Relaxed structures from a DFT study of F on O's site in amorphous InGaZnO4 (cooled at 3 K/ps)

They can include metastable forms and reference structures, such as a clean host or a free molecule. Learned potentials proposed many of the starting structures, and made any amorphous part.

A periodic cell (1 F, 24 Ga, 24 In, 95 O and 24 Zn atoms, charge +1), relaxed in r2SCAN:
168
Lattice="12.8775 0 0 0 12.8775 0 0 0 12.8775" pbc="T T T"
O 5.485 1.459 0.401
O 5.405 4.401 0.405
O 8.431 8.899 0.499
O 10.701 10.773 0.498
O 9.96 1.168 0.553
O 11.133 7.281 0.686
O 1.247 10.122 0.7
Zn 11.727 0.693 0.867
Zn 9.197 12.193 0.962
In 3.371 4.759 1.096
O 5.97 8.462 1.065
In 3.448 11.146 1.111
Ga 7.726 7.264 1.232
Zn 10.288 8.96 1.211
Zn 12.448 10.785 1.35
O 9.493 4.675 1.404
In 2.231 8.218 1.409
O 5.568 11.587 1.433
O 0.593 1.338 1.527
O 3.631 6.714 1.683
Ga 6.095 0.478 1.812
In 8.832 2.573 1.752
In 7.055 10.183 1.768
O 1.478 4.263 1.864
Ga 10.526 6.085 1.938
O 7.87 0.651 2.198
Zn 6.171 4.681 2.228
O 9.265 7.417 2.507
O 8.771 11.024 2.52
O 6.738 6.461 2.591
O 0.773 7.513 2.625
O 3.598 9.391 2.607
O 11.786 12.352 2.582
Ga 0.955 2.727 2.686
O 2.535 11.991 2.73
O 7.117 3.203 2.807
O 11.631 9.5 2.774
In 5.03 7.752 2.894
Zn 0.818 12.707 2.901
Zn 0.681 5.631 2.977
O 4.295 4.263 3.093
O 11.635 5.453 3.208
O 5.175 1.009 3.314
Ga 4.243 2.514 3.61
O 2.428 2.1 3.674
O 9.847 2.616 3.697
In 10.52 10.969 3.711
Ga 0 8.633 3.801
O 6.688 9.062 3.754
O 12.46 2.746 3.925
Zn 8.139 12.678 3.888
Zn 11.199 1.163 4.135
Ga 10.9 4.131 4.264
In 8.475 7.951 4.295
In 2.965 10.713 4.264
O 1.118 9.871 4.637
O 6.576 11.773 4.588
In 7.897 3.331 4.672
Zn 3.535 5.314 4.661
O 1.665 5.579 4.652
O 9.879 12.658 4.749
O 0.701 0.114 4.816
O 9.23 4.931 4.826
O 4.693 6.955 4.839
O 9.499 9.626 5.006
Ga 2.255 1.082 5.225
Ga 6.197 10.13 5.221
In 5.62 0.508 5.446
O 4.44 2.272 5.492
O 12.521 7.884 5.475
O 3.468 12.559 5.49
O 7.629 1.444 5.562
O 6.318 4.522 5.623
O 4.374 9.953 5.635
O 11.723 4.349 5.938
Ga 1.031 6.706 5.883
Zn 12.781 2.779 5.992
Ga 6.038 6.306 6
O 7.742 7.121 6.017
O 11.366 1.334 6.336
O 11.854 10.672 6.328
Zn 3.92 8.203 6.43
Ga 0.548 9.438 6.447
O 1.49 1.985 6.626
Ga 5.034 3.586 6.623
O 3.768 4.886 6.642
Zn 8.915 5.501 6.571
Ga 10.054 10.275 6.634
In 12.688 12.609 6.644
In 9.339 0.858 6.679
O 2.04 8.078 6.708
O 6.942 9.893 6.896
O 1.486 11.044 7.203
O 5.395 7.34 7.409
Ga 11.803 5.207 7.546
O 0.669 5.849 7.496
In 3.493 11.75 7.451
O 9.489 11.82 7.528
O 5.613 12.629 7.464
Zn 7.771 8.316 7.683
O 10.255 6.14 7.867
O 9.623 9.012 7.861
O 8.996 2.441 8.122
O 5.79 2.797 8.061
Zn 2.521 4.966 8.094
O 7.725 5.034 8.067
Ga 6.204 10.982 8.186
O 0.049 8.876 8.373
Zn 1.781 1.672 8.526
O 0.288 0.266 8.723
O 4.509 10.393 8.729
O 3.271 0.487 8.756
O 11.85 3.834 8.752
Zn 1.24 7.338 8.771
Ga 7.415 3.357 8.855
In 0.613 10.932 9.1
In 5.248 1.104 9.241
O 2.069 3.498 9.224
O 3.076 6.565 9.231
Ga 10.243 3.116 9.281
Ga 8.943 6.058 9.261
In 5.246 6.838 9.37
O 7.522 7.383 9.434
In 11.019 8.783 9.368
O 7.382 11.516 9.423
Ga 9.219 11.454 9.36
O 11.538 11.149 9.679
O 9.703 0.164 10.147
O 9.08 4.377 10.145
F 5.893 4.953 10.21
In 11.777 0.455 10.31
O 7.002 2.111 10.277
O 0.491 6.075 10.334
O 10.056 7.187 10.487
O 9.498 9.966 10.513
O 1.948 10.391 10.497
Zn 3.849 10.854 10.553
O 11.049 2.363 10.746
In 12.749 3.934 10.704
O 5.096 12.402 10.827
Ga 2.753 3.224 10.919
O 4.281 2.217 10.995
Zn 2.451 6.403 11.103
In 8.291 8.394 11.246
O 12.293 8.992 11.267
O 6.486 9.497 11.253
Zn 6.785 11.404 11.297
O 1.156 2.406 11.432
O 4.829 7.152 11.405
In 8.65 1.244 11.561
Zn 11.108 10.676 11.566
In 12.056 6.888 11.769
Ga 1.184 9.419 11.834
O 2.852 4.724 11.953
O 11.454 4.892 12.024
Ga 4.373 0.68 12.077
Zn 6.148 2.92 12.112
Zn 5.968 5.763 12.112
O 12.52 12.657 12.134
In 9.371 4.704 12.214
O 1.634 7.685 12.327
Ga 5.195 8.733 12.279
O 3.787 9.869 12.345
O 7.829 6.382 12.428
O 7.874 12.393 12.439
Zn 1.263 0.834 12.563
O 8.102 3.013 12.599
O 2.901 12.758 12.71

A periodic cell (1 F, 24 Ga, 24 In, 95 O and 24 Zn atoms, charge +1), relaxed in HSE06:
168
Lattice="12.8775 0 0 0 12.8775 0 0 0 12.8775" pbc="T T T"
O 5.485 1.44 0.404
O 5.397 4.409 0.405
O 8.425 8.88 0.498
O 10.695 10.754 0.489
O 9.951 1.164 0.552
O 11.117 7.26 0.69
O 1.246 10.112 0.695
Zn 11.724 0.688 0.859
Zn 9.185 12.191 0.949
In 3.371 4.77 1.107
O 5.961 8.476 1.059
In 3.449 11.15 1.104
Ga 7.723 7.256 1.229
Zn 10.281 8.943 1.212
Zn 12.441 10.765 1.34
O 9.479 4.664 1.401
In 2.224 8.216 1.416
O 0.589 1.358 1.53
O 5.567 11.58 1.457
O 3.614 6.711 1.709
Ga 6.092 0.471 1.82
In 8.835 2.562 1.754
In 7.047 10.175 1.756
O 1.491 4.271 1.888
Ga 10.506 6.069 1.943
O 7.863 0.65 2.201
Zn 6.163 4.667 2.229
O 9.246 7.398 2.526
O 8.755 11.016 2.503
O 6.707 6.461 2.554
O 0.767 7.533 2.631
O 3.595 9.385 2.592
O 11.799 12.334 2.551
Ga 0.96 2.734 2.692
O 2.531 11.966 2.725
O 7.141 3.211 2.811
O 11.623 9.5 2.784
In 5.028 7.753 2.881
Zn 0.825 12.724 2.889
Zn 0.671 5.648 2.989
O 4.288 4.244 3.094
O 11.623 5.435 3.202
O 5.183 1.014 3.321
Ga 4.236 2.504 3.624
O 2.425 2.087 3.685
O 9.863 2.608 3.682
O 6.697 9.071 3.747
In 10.507 10.985 3.665
Ga 0 8.648 3.81
O 12.471 2.747 3.933
Zn 8.136 12.684 3.892
Zn 11.202 1.164 4.148
In 2.965 10.699 4.25
Ga 10.909 4.119 4.274
In 8.488 8.01 4.298
O 1.126 9.874 4.646
O 6.583 11.783 4.615
In 7.905 3.32 4.668
Zn 3.534 5.32 4.661
O 1.668 5.616 4.658
O 9.886 12.645 4.737
O 0.681 0.098 4.808
O 4.71 6.956 4.826
O 9.244 4.878 4.86
O 9.534 9.653 5
Ga 2.237 1.048 5.214
Ga 6.19 10.134 5.211
In 5.624 0.513 5.45
O 4.467 2.272 5.495
O 12.528 7.903 5.483
O 3.463 12.55 5.491
O 7.648 1.446 5.568
O 6.338 4.528 5.632
O 4.374 9.936 5.593
O 11.743 4.35 5.945
Ga 1.028 6.723 5.896
Zn 12.78 2.767 5.989
Ga 6.052 6.315 5.983
O 7.753 7.133 5.993
O 11.361 1.319 6.332
Zn 3.926 8.2 6.415
O 11.883 10.69 6.383
Ga 0.563 9.45 6.456
O 1.464 1.92 6.627
Ga 5.052 3.592 6.62
O 3.772 4.869 6.632
Zn 8.916 5.513 6.575
Ga 10.084 10.301 6.629
In 9.346 0.856 6.677
O 2.042 8.088 6.712
In 12.706 12.623 6.655
O 6.916 9.886 6.892
O 1.497 11.053 7.224
O 5.387 7.311 7.408
O 0.666 5.863 7.504
In 3.485 11.78 7.457
O 9.494 11.832 7.53
O 5.603 12.644 7.46
Ga 11.807 5.205 7.552
Zn 7.793 8.328 7.675
O 9.643 9.027 7.838
O 10.26 6.137 7.873
O 9.016 2.419 8.137
O 5.801 2.79 8.054
Zn 2.536 4.974 8.095
O 7.747 5.01 8.077
Ga 6.193 10.997 8.168
O 0.05 8.876 8.386
Zn 1.782 1.671 8.532
O 0.275 0.257 8.734
O 4.498 10.42 8.712
O 3.278 0.496 8.764
Ga 7.429 3.33 8.84
O 11.85 3.853 8.776
Zn 1.237 7.339 8.779
In 0.603 10.927 9.099
In 5.239 1.122 9.244
O 2.129 3.487 9.209
O 3.065 6.57 9.243
Ga 10.25 3.121 9.291
Ga 8.945 6.047 9.26
In 5.232 6.841 9.364
O 7.541 7.381 9.421
In 11.016 8.792 9.351
O 7.38 11.511 9.401
Ga 9.212 11.458 9.357
O 11.542 11.138 9.69
O 9.703 0.143 10.182
O 9.094 4.378 10.155
F 5.864 4.97 10.2
In 11.769 0.436 10.316
O 7.006 2.104 10.268
O 0.472 6.056 10.381
O 10.063 7.201 10.475
O 9.49 9.953 10.488
O 1.924 10.402 10.503
Zn 3.829 10.872 10.537
O 11.07 2.347 10.73
In 12.718 3.929 10.74
O 5.089 12.42 10.814
Ga 2.764 3.245 10.917
O 4.281 2.221 11.005
Zn 2.418 6.386 11.114
In 8.289 8.388 11.236
O 12.29 8.966 11.27
O 6.513 9.503 11.26
Zn 6.773 11.415 11.27
O 1.163 2.447 11.435
O 4.863 7.183 11.384
In 8.627 1.229 11.565
Zn 11.087 10.639 11.558
In 11.977 6.876 11.745
Ga 1.177 9.411 11.833
O 2.874 4.726 11.968
O 11.409 4.883 12.027
Ga 4.371 0.682 12.075
Zn 6.136 2.913 12.133
Zn 5.956 5.773 12.108
O 12.529 12.683 12.132
In 9.338 4.687 12.223
O 1.699 7.716 12.328
Ga 5.204 8.757 12.267
O 3.823 9.918 12.329
O 7.829 6.376 12.425
O 7.858 12.389 12.433
Zn 1.264 0.861 12.563
O 8.097 2.993 12.599
O 2.904 12.778 12.728

A periodic cell (24 Ga, 24 In, 96 O and 24 Zn atoms), relaxed in r2SCAN:
168
Lattice="12.8775 0 0 0 12.8775 0 0 0 12.8775" pbc="T T T"
O 5.488 1.471 0.396
O 5.429 4.426 0.428
O 8.45 8.912 0.506
O 10.73 10.778 0.505
O 9.981 1.173 0.555
O 11.173 7.29 0.684
O 1.276 10.122 0.706
Zn 11.744 0.683 0.87
Zn 9.207 12.207 0.959
In 3.409 4.768 1.092
O 5.987 8.448 1.066
In 3.472 11.138 1.108
Ga 7.737 7.27 1.23
Zn 10.31 8.963 1.204
O 9.533 4.673 1.403
In 2.255 8.219 1.417
Zn 12.474 10.773 1.364
O 5.584 11.597 1.426
O 0.616 1.335 1.522
O 3.634 6.71 1.733
In 7.067 10.187 1.749
Ga 6.113 0.491 1.8
In 8.85 2.585 1.751
O 1.512 4.265 1.869
Ga 10.555 6.092 1.928
O 7.885 0.666 2.198
Zn 6.2 4.697 2.229
O 9.299 7.425 2.498
O 8.777 11.037 2.507
O 6.78 6.473 2.619
O 0.789 7.525 2.629
O 3.625 9.394 2.613
O 11.818 12.349 2.581
Ga 0.982 2.727 2.679
O 2.558 11.983 2.731
O 7.149 3.224 2.821
O 11.648 9.504 2.784
In 5.058 7.752 2.907
Zn 0.846 12.712 2.909
Zn 0.714 5.639 2.974
O 4.322 4.272 3.105
O 11.665 5.458 3.201
O 5.196 1.018 3.308
Ga 4.269 2.525 3.611
O 2.454 2.099 3.668
O 9.869 2.623 3.7
O 6.707 9.075 3.743
In 10.518 10.979 3.693
Ga 0.017 8.639 3.813
O 12.484 2.745 3.915
Zn 8.153 12.733 3.912
Zn 11.21 1.171 4.153
Ga 10.922 4.139 4.255
In 8.49 7.956 4.279
In 2.988 10.709 4.27
O 1.696 5.593 4.648
O 1.138 9.876 4.647
O 6.589 11.777 4.574
In 7.919 3.34 4.691
Zn 3.569 5.331 4.665
O 0.743 0.112 4.825
O 9.256 4.944 4.818
O 9.902 12.657 4.756
O 4.731 6.965 4.858
O 9.522 9.629 5.002
Ga 2.288 1.092 5.23
Ga 6.216 10.135 5.214
In 5.64 0.51 5.441
O 7.656 1.421 5.514
O 4.46 2.271 5.495
O 12.55 7.884 5.486
O 3.495 12.561 5.489
O 6.33 4.523 5.621
O 4.396 9.95 5.643
O 11.751 4.353 5.926
Ga 1.068 6.712 5.889
Zn 12.807 2.781 5.982
Ga 6.082 6.311 6.016
O 7.772 7.146 6.007
O 11.401 1.333 6.315
O 11.88 10.667 6.346
Zn 3.966 8.202 6.484
Ga 0.578 9.435 6.463
O 1.527 2.014 6.62
Ga 5.048 3.589 6.629
O 3.773 4.882 6.639
Zn 8.946 5.506 6.566
Ga 10.069 10.293 6.628
In 12.704 12.601 6.641
In 9.354 0.901 6.719
O 2.075 8.084 6.709
O 6.962 9.902 6.888
O 1.512 11.052 7.21
O 5.438 7.321 7.442
Ga 11.822 5.213 7.537
O 0.691 5.847 7.492
In 3.517 11.765 7.454
O 9.509 11.838 7.528
O 5.645 12.641 7.465
Zn 7.781 8.324 7.69
O 10.296 6.179 7.847
O 9.637 9.052 7.877
O 7.748 5.122 8.038
O 8.987 2.461 8.077
O 5.768 2.848 8.101
Zn 2.532 4.95 8.096
Ga 6.224 10.987 8.181
O 0.092 8.877 8.383
Zn 1.798 1.677 8.521
O 0.303 0.279 8.718
O 3.299 0.509 8.739
O 11.824 3.848 8.748
O 4.527 10.406 8.72
Zn 1.261 7.316 8.795
Ga 7.166 3.671 9.134
In 0.645 10.944 9.11
In 5.282 1.124 9.238
Ga 10.187 3.126 9.236
O 2.037 3.5 9.233
Ga 8.989 6.104 9.245
O 3.1 6.53 9.22
In 5.322 6.607 9.363
O 7.593 7.425 9.445
In 11.053 8.811 9.368
Ga 9.238 11.442 9.357
O 7.402 11.486 9.431
O 11.568 11.152 9.668
O 9.062 4.414 10.133
O 9.717 0.138 10.171
O 6.047 4.824 10.212
In 11.778 0.487 10.295
O 6.988 2.099 10.318
O 0.515 6.082 10.335
O 10.121 7.206 10.485
O 9.536 9.978 10.535
O 1.982 10.41 10.507
Zn 3.894 10.829 10.557
O 11.002 2.381 10.719
In 12.738 3.939 10.677
O 5.111 12.4 10.825
Ga 2.734 3.222 10.926
O 4.247 2.201 10.993
Zn 2.54 6.415 11.108
In 8.318 8.409 11.25
O 12.335 9.011 11.276
O 6.506 9.502 11.289
Zn 6.799 11.407 11.307
O 1.129 2.397 11.424
O 4.844 7.1 11.4
In 8.656 1.261 11.548
Zn 11.155 10.708 11.571
In 12.071 6.896 11.752
Ga 1.226 9.419 11.837
O 2.832 4.713 11.968
O 11.467 4.897 12.018
Zn 6.07 5.667 11.993
Ga 4.383 0.677 12.072
Zn 6.137 2.947 12.09
O 12.521 12.663 12.114
In 9.387 4.708 12.208
O 1.689 7.689 12.326
Ga 5.21 8.676 12.261
O 3.817 9.846 12.348
O 7.885 6.395 12.441
O 7.878 12.413 12.445
Zn 1.274 0.825 12.553
O 8.117 3.026 12.604
O 2.913 12.75 12.713

A periodic cell (1 F, 24 Ga, 24 In, 95 O and 24 Zn atoms, charge -1), relaxed in r2SCAN:
168
Lattice="12.8775 0 0 0 12.8775 0 0 0 12.8775" pbc="T T T"
O 5.443 1.549 0.415
O 5.311 4.484 0.387
O 10.676 10.768 0.484
O 8.407 8.979 0.613
O 10.007 1.128 0.657
O 11.123 7.237 0.668
O 1.26 10.171 0.722
Zn 11.772 0.655 0.928
In 3.291 4.793 0.985
Zn 9.22 12.165 0.959
O 5.898 8.51 1.064
In 3.432 11.198 1.081
Zn 10.3 8.939 1.168
O 9.707 4.503 1.272
Ga 7.67 7.327 1.269
Zn 12.424 10.82 1.3
In 2.227 8.258 1.422
O 0.651 1.35 1.475
O 5.527 11.633 1.477
O 3.573 6.705 1.719
Ga 6.046 0.528 1.804
In 8.809 2.536 1.782
O 1.454 4.257 1.84
In 7.029 10.231 1.754
Ga 10.495 6.027 1.893
O 7.803 0.689 2.234
Zn 6.07 4.722 2.216
O 9.234 7.313 2.513
O 6.687 6.491 2.622
O 0.749 7.521 2.6
O 3.579 9.413 2.625
O 8.75 11.074 2.561
O 11.84 12.344 2.636
Ga 0.95 2.719 2.686
O 11.587 9.501 2.735
O 2.583 12.027 2.744
O 7.143 3.323 2.795
Zn 0.639 5.635 2.941
In 4.998 7.782 2.904
Zn 0.861 12.723 2.951
O 4.242 4.275 3.083
O 11.595 5.461 3.227
O 5.17 1.072 3.338
Ga 4.195 2.546 3.643
O 2.388 2.131 3.749
O 9.818 2.635 3.747
In 10.529 10.967 3.745
Ga 12.85 8.66 3.753
O 6.681 9.073 3.767
O 12.449 2.743 3.918
Zn 8.104 12.612 3.857
Zn 11.171 1.174 4.145
Ga 10.881 4.141 4.305
In 8.457 7.917 4.299
In 2.966 10.724 4.281
Zn 3.499 5.351 4.627
O 1.616 5.574 4.625
O 1.076 9.927 4.574
O 6.546 11.771 4.632
In 7.87 3.363 4.686
O 9.833 12.675 4.729
O 0.742 0.156 4.861
O 9.219 4.952 4.884
O 4.67 6.973 4.853
O 9.468 9.609 5.001
Ga 2.272 1.135 5.344
Ga 6.178 10.114 5.251
O 12.477 7.915 5.418
In 5.612 0.528 5.461
O 4.388 2.276 5.536
O 3.47 12.572 5.527
O 7.584 1.499 5.613
O 6.286 4.529 5.651
O 4.354 9.931 5.659
Ga 0.979 6.738 5.826
Zn 12.798 2.729 6.009
O 11.702 4.275 5.987
Ga 6.009 6.323 6.008
O 7.717 7.115 6.04
O 11.804 10.698 6.205
O 11.355 1.315 6.296
Ga 0.52 9.47 6.393
Zn 3.922 8.192 6.545
O 3.713 4.88 6.601
Zn 8.872 5.484 6.646
O 2.016 8.112 6.579
Ga 10.028 10.261 6.637
In 9.325 0.865 6.657
Ga 5.004 3.6 6.659
In 12.679 12.607 6.66
O 1.46 1.946 6.79
O 6.9 9.857 6.934
O 1.455 11.054 7.2
O 0.619 5.87 7.438
O 5.379 7.25 7.495
In 3.46 11.785 7.493
O 9.454 11.828 7.511
O 5.623 12.63 7.472
Ga 11.811 5.121 7.604
Zn 7.699 8.272 7.768
O 10.276 6.067 7.905
O 9.577 9.014 7.867
Zn 2.394 5.048 7.975
O 9.096 2.466 8.096
O 5.773 2.829 8.102
O 7.731 4.985 8.155
Ga 6.218 10.989 8.219
O 0.004 8.894 8.268
O 0.169 0.185 8.747
Zn 1.146 7.427 8.738
O 3.271 0.52 8.797
Zn 1.708 1.661 8.833
O 4.5 10.457 8.757
Ga 7.453 3.3 8.897
O 11.989 3.767 8.867
O 2.902 6.713 9.121
In 0.53 10.915 9.101
In 5.309 1.065 9.23
Ga 10.309 3.172 9.28
O 2.177 3.62 9.273
In 5.011 6.219 9.287
Ga 9 6.06 9.353
In 10.994 8.771 9.38
Ga 9.303 11.364 9.35
O 7.436 11.522 9.433
O 7.634 7.343 9.482
O 11.412 10.91 9.484
O 7.167 1.871 10.117
O 9.26 4.435 10.193
O 0.511 6.241 10.269
Ga 3.695 3.975 10.378
O 9.924 12.735 10.423
In 11.884 0.694 10.465
O 10.181 7.169 10.52
O 1.905 10.463 10.504
O 9.437 9.903 10.586
Zn 3.826 10.906 10.571
In 0.487 4.079 10.669
F 6.563 4.463 10.687
O 0.729 1.964 10.893
O 4.441 2.347 10.91
O 10.553 2.312 10.901
O 5.094 12.448 10.865
Zn 2.519 6.576 11.072
In 8.252 8.357 11.301
O 12.292 9.033 11.311
O 6.46 9.497 11.277
Zn 6.788 11.391 11.297
O 4.73 7.085 11.376
In 8.67 1.128 11.502
Zn 11.04 10.803 11.506
In 12.025 6.866 11.733
O 2.614 4.679 11.81
Ga 1.155 9.467 11.846
Ga 4.357 0.827 12.025
O 11.899 4.748 12.026
In 9.929 4.079 12.144
Zn 6.047 5.832 12.102
Zn 6.245 2.995 12.167
Ga 5.144 8.687 12.226
O 12.509 12.535 12.194
O 1.673 7.749 12.343
O 3.779 9.9 12.334
Zn 1.25 0.85 12.437
O 7.767 6.561 12.477
O 7.818 12.374 12.512
O 8.156 2.882 12.606
O 2.915 12.86 12.69

A periodic cell (1 F, 24 Ga, 24 In, 95 O and 24 Zn atoms, charge -1), relaxed in HSE06:
168
Lattice="12.8775 0 0 0 12.8775 0 0 0 12.8775" pbc="T T T"
O 5.437 1.545 0.42
O 5.301 4.508 0.412
O 10.676 10.759 0.487
O 8.396 8.984 0.633
O 10.015 1.133 0.671
O 11.102 7.215 0.666
O 1.262 10.166 0.723
Zn 11.778 0.645 0.934
Zn 9.209 12.178 0.935
In 3.289 4.81 1.001
O 5.881 8.527 1.063
In 3.435 11.205 1.074
O 9.701 4.489 1.248
Zn 10.296 8.926 1.161
Ga 7.653 7.34 1.268
Zn 12.424 10.802 1.305
In 2.216 8.259 1.438
O 0.658 1.36 1.481
O 5.528 11.636 1.485
O 3.552 6.707 1.748
In 7.017 10.23 1.749
Ga 6.038 0.53 1.811
In 8.813 2.529 1.775
O 1.466 4.266 1.864
Ga 10.469 6.012 1.891
O 7.791 0.703 2.232
Zn 6.06 4.727 2.244
O 9.212 7.292 2.529
O 8.726 11.093 2.543
O 6.661 6.509 2.604
O 0.733 7.54 2.605
O 3.574 9.408 2.618
O 11.859 12.327 2.626
Ga 0.956 2.725 2.688
O 11.577 9.5 2.746
O 2.584 12.005 2.739
O 7.169 3.343 2.792
In 4.99 7.79 2.897
Zn 0.621 5.65 2.953
Zn 0.877 12.746 2.957
O 4.237 4.263 3.098
O 11.575 5.437 3.213
O 5.178 1.081 3.347
Ga 4.186 2.539 3.655
O 9.825 2.625 3.731
In 10.5 10.979 3.691
O 2.387 2.118 3.757
Ga 12.846 8.675 3.768
O 6.691 9.088 3.761
O 12.456 2.733 3.915
Zn 8.096 12.627 3.855
Zn 11.165 1.17 4.146
Ga 10.879 4.126 4.309
In 8.463 7.964 4.296
In 2.965 10.717 4.273
Zn 3.491 5.361 4.63
O 1.611 5.609 4.629
O 1.087 9.925 4.587
In 7.872 3.346 4.679
O 6.549 11.782 4.651
O 9.835 12.66 4.72
O 4.683 6.972 4.843
O 0.749 0.148 4.872
O 9.222 4.898 4.915
O 9.499 9.628 4.992
Ga 6.172 10.123 5.242
Ga 2.273 1.124 5.351
O 12.481 7.93 5.427
In 5.614 0.532 5.469
O 4.399 2.272 5.539
O 3.473 12.568 5.536
O 7.6 1.495 5.613
O 4.356 9.917 5.618
O 6.296 4.533 5.661
Ga 0.975 6.754 5.84
Zn 12.797 2.709 5.991
O 11.72 4.268 5.979
Ga 6.019 6.33 5.999
O 7.726 7.123 6.017
O 11.357 1.292 6.286
O 11.84 10.707 6.255
Ga 0.536 9.475 6.408
Zn 3.925 8.191 6.525
O 3.695 4.861 6.597
O 2.016 8.119 6.583
Ga 10.063 10.283 6.627
In 9.335 0.858 6.653
Ga 5.002 3.607 6.651
Zn 8.867 5.489 6.652
In 12.694 12.61 6.669
O 1.456 1.929 6.792
O 6.876 9.851 6.928
O 1.468 11.059 7.225
O 0.609 5.875 7.442
O 5.362 7.219 7.491
In 3.452 11.815 7.504
O 9.471 11.837 7.51
O 5.62 12.644 7.474
Ga 11.807 5.112 7.591
Zn 7.741 8.292 7.754
O 10.28 6.058 7.899
O 9.606 9.04 7.853
Zn 2.385 5.043 7.981
O 9.119 2.464 8.077
O 5.771 2.827 8.085
O 7.753 4.965 8.175
Ga 6.209 10.998 8.204
O 0.005 8.894 8.284
O 4.49 10.485 8.743
O 0.154 0.171 8.754
O 3.275 0.539 8.799
Zn 1.7 1.662 8.843
Zn 1.115 7.409 8.762
Ga 7.46 3.268 8.852
O 11.985 3.774 8.865
O 2.876 6.709 9.127
In 0.524 10.907 9.102
In 5.305 1.081 9.226
Ga 10.309 3.177 9.276
O 2.175 3.628 9.295
In 4.956 6.208 9.273
Ga 9.309 11.357 9.346
Ga 9.015 6.052 9.355
In 10.993 8.775 9.379
O 7.443 11.492 9.412
O 7.686 7.36 9.462
O 11.419 10.897 9.507
O 7.19 1.841 10.054
O 9.297 4.444 10.209
O 0.51 6.231 10.309
Ga 3.696 3.973 10.396
O 9.925 12.725 10.419
In 11.881 0.681 10.47
O 10.204 7.172 10.504
O 1.885 10.472 10.513
O 9.436 9.889 10.579
Zn 3.811 10.92 10.563
In 0.476 4.073 10.664
F 6.555 4.43 10.739
O 5.094 12.464 10.85
O 0.714 1.966 10.886
O 4.447 2.349 10.908
O 10.548 2.292 10.88
Zn 2.512 6.565 11.088
In 8.238 8.36 11.289
O 12.297 9.007 11.327
O 6.469 9.501 11.29
Zn 6.782 11.398 11.272
O 4.735 7.106 11.358
In 8.655 1.122 11.465
Zn 11.033 10.777 11.511
In 11.986 6.845 11.727
O 2.635 4.676 11.832
Ga 1.154 9.461 11.852
Ga 4.366 0.833 12.018
O 11.899 4.728 12.021
In 9.948 4.03 12.142
Zn 6.032 5.84 12.086
Zn 6.245 3.02 12.238
Ga 5.141 8.699 12.221
O 12.51 12.549 12.195
O 3.804 9.937 12.326
Zn 1.252 0.852 12.437
O 1.727 7.775 12.353
O 7.74 6.601 12.47
O 7.819 12.384 12.483
O 8.166 2.85 12.594
O 2.927 12.874 12.693
